Relaxed surfaces of Fe3Co4Si (I4/mmm)

Miller indices refer to the conventional cell with roughly a = 3.9 Å, c = 11.5 Å. A slab's termination, or an adsorbate's site, needn't be the most stable one. Unless it was free, the lattice is the bulk crystal's, which may come from another functional.

A (114) slab (24 Co, 18 Fe and 6 Si atoms, net moment 92.1 μB), relaxed in r2SCAN:
48
Lattice="5.6495 0 0 2.8247 7.9769 0 0 0 24.1509" pbc="T T F"
Fe 5.649 3.966 7.045
Fe 2.825 4.019 7.098
Si 5.649 7.947 7.123
Fe 2.825 7.956 7.099
Co 1.441 1.978 7.163
Co 4.208 1.978 7.163
Co 4.257 5.98 7.2
Co 7.042 5.98 7.2
Fe 2.825 1.966 9.071
Fe 5.649 2.007 9.068
Co 1.41 3.983 9.09
Co 4.239 3.983 9.09
Si 2.825 5.968 9.078
Fe 5.649 5.969 9.092
Co 4.228 7.962 9.116
Co 7.071 7.962 9.116
Fe 2.825 0.008 11.103
Co 1.407 1.987 11.092
Co 4.243 1.987 11.092
Fe 2.825 3.97 11.068
Si 5.649 3.973 11.074
Co 4.232 5.96 11.08
Co 7.067 5.96 11.08
Fe 2.825 7.947 11.065
Fe 5.649 5.943 13.048
Si 2.825 1.978 13.077
Fe 5.649 1.981 13.083
Co 1.418 3.964 13.059
Co 4.231 3.964 13.059
Fe 2.825 5.981 13.086
Co 4.232 7.968 13.07
Co 7.067 7.968 13.07
Co 4.228 5.966 15.035
Co 7.071 5.966 15.035
Co 1.415 1.968 15.06
Co 4.235 1.968 15.06
Fe 2.825 3.944 15.083
Fe 5.649 3.985 15.08
Si 2.825 7.96 15.073
Fe 5.649 7.959 15.059
Co 4.266 3.973 16.988
Co 7.033 3.973 16.988
Si 5.649 5.981 17.028
Co 4.257 7.948 16.951
Co 7.042 7.948 16.951
Fe 5.649 1.932 17.053
Fe 2.825 1.985 17.106
Fe 2.825 5.972 17.052

A (100) slab (24 Co, 18 Fe and 6 Si atoms, net moment 91.7 μB), relaxed in r2SCAN:
48
Lattice="3.9948 0 0 0 11.2631 0 0 0 24.127" pbc="T T F"
Fe 0 0 7.073
Fe 0 2.861 7.064
Si 0 5.632 7.082
Fe 0 8.402 7.064
Co 1.997 1.418 7.177
Co 1.997 4.278 7.17
Co 1.997 6.985 7.17
Co 1.997 9.846 7.177
Si 1.997 0 9.064
Co 0 1.414 9.073
Fe 1.997 2.805 9.052
Co 0 4.23 9.098
Fe 1.997 5.632 9.104
Co 0 7.033 9.098
Fe 1.997 8.458 9.052
Co 0 9.849 9.073
Fe 0 0 11.047
Co 1.997 1.402 11.058
Fe 0 2.848 11.064
Co 1.997 4.227 11.095
Si 0 5.632 11.078
Co 1.997 7.037 11.095
Fe 0 8.416 11.064
Co 1.997 9.862 11.058
Si 1.997 0 13.049
Co 0 1.405 13.032
Co 0 9.858 13.032
Fe 1.997 2.784 13.063
Co 0 4.23 13.068
Fe 1.997 5.632 13.08
Co 0 7.033 13.068
Fe 1.997 8.479 13.063
Fe 0 0 15.023
Co 1.997 1.401 15.029
Co 1.997 9.862 15.029
Fe 0 2.826 15.075
Co 1.997 4.218 15.054
Si 0 5.632 15.063
Co 1.997 7.045 15.054
Fe 0 8.437 15.075
Co 0 4.214 16.95
Co 0 7.049 16.95
Si 1.997 0 17.045
Co 0 1.353 16.957
Co 0 9.91 16.957
Fe 1.997 2.771 17.063
Fe 1.997 5.632 17.054
Fe 1.997 8.492 17.063

A (101) slab (12 Co, 9 Fe and 3 Si atoms, net moment 46.6 μB), relaxed in r2SCAN with the first 10 atoms held:
24
Lattice="3.9948 0 0 -1.9974 5.9753 0 0 0 24.9714" pbc="T T F"
Fe 0 1.345 10.371
Co 1.997 2.652 10.835
Si 0 3.972 11.303
Co 1.997 5.293 11.772
Fe 1.997 0.624 12.235
Co 0 1.984 12.717
Fe 1.997 3.305 13.186
Co 0 4.625 13.654
Fe 0 0.01 14.136
Co 1.997 1.317 14.6
Co 1.997 4.098 7.219
Si 0 5.375 7.617
Co 0 0.619 8.082
Fe 1.997 1.924 8.442
Co 0 3.31 8.903
Fe 1.997 4.621 9.459
Co 0 5.965 9.939
Si 0 2.637 15.034
Co 1.997 3.96 15.515
Fe 0 5.309 16.106
Co 0 0.651 16.424
Fe 1.997 1.938 16.948
Co 0 3.269 17.253
Fe 1.997 4.573 17.783

A (116) slab (28 Co, 21 Fe and 7 Si atoms, net moment 108 μB), relaxed in r2SCAN with the first 20 atoms held:
56
Lattice="5.6495 0 0 0 10.1748 0 0 0 24.6991" pbc="T T F"
Co 1.412 7.421 10.582
Co 4.237 7.421 10.582
Fe 0 9.365 10.955
Fe 2.825 9.396 11.002
Co 1.412 1.165 11.375
Co 4.237 1.165 11.375
Si 0 3.117 11.76
Fe 2.825 3.117 11.76
Co 1.412 5.069 12.145
Co 4.237 5.069 12.145
Fe 2.825 7.013 12.519
Fe 0 7.044 12.565
Co 1.412 8.988 12.939
Co 4.237 8.988 12.939
Fe 0 0.764 13.324
Si 2.825 0.764 13.324
Co 1.412 2.716 13.709
Co 4.237 2.716 13.709
Fe 0 4.66 14.082
Fe 2.825 4.691 14.129
Fe 0 10.165 7.148
Si 2.825 0.087 7.198
Co 1.409 1.94 7.551
Co 4.24 1.94 7.551
Fe 0 3.916 7.798
Fe 2.825 3.936 7.864
Co 1.41 5.84 8.358
Co 4.24 5.84 8.358
Fe 2.825 7.831 8.52
Si 0 7.747 8.632
Co 1.393 9.741 9.039
Co 4.256 9.741 9.039
Fe 2.825 1.545 9.409
Fe 0 1.584 9.425
Co 1.41 3.517 9.816
Co 4.239 3.517 9.816
Fe 0 5.459 10.201
Si 2.825 5.473 10.193
Co 1.404 6.642 14.472
Co 4.245 6.642 14.472
Si 0 8.6 14.89
Fe 2.825 8.595 14.884
Co 1.413 0.364 15.24
Co 4.237 0.364 15.24
Fe 2.825 2.326 15.698
Fe 0 2.375 15.719
Co 1.431 4.31 16.026
Co 4.218 4.31 16.026
Fe 0 6.266 16.422
Si 2.825 6.283 16.419
Co 1.425 8.215 16.743
Co 4.225 8.215 16.743
Fe 0 10.142 17.166
Fe 2.825 10.155 17.222
Co 1.405 1.894 17.522
Co 4.244 1.894 17.522
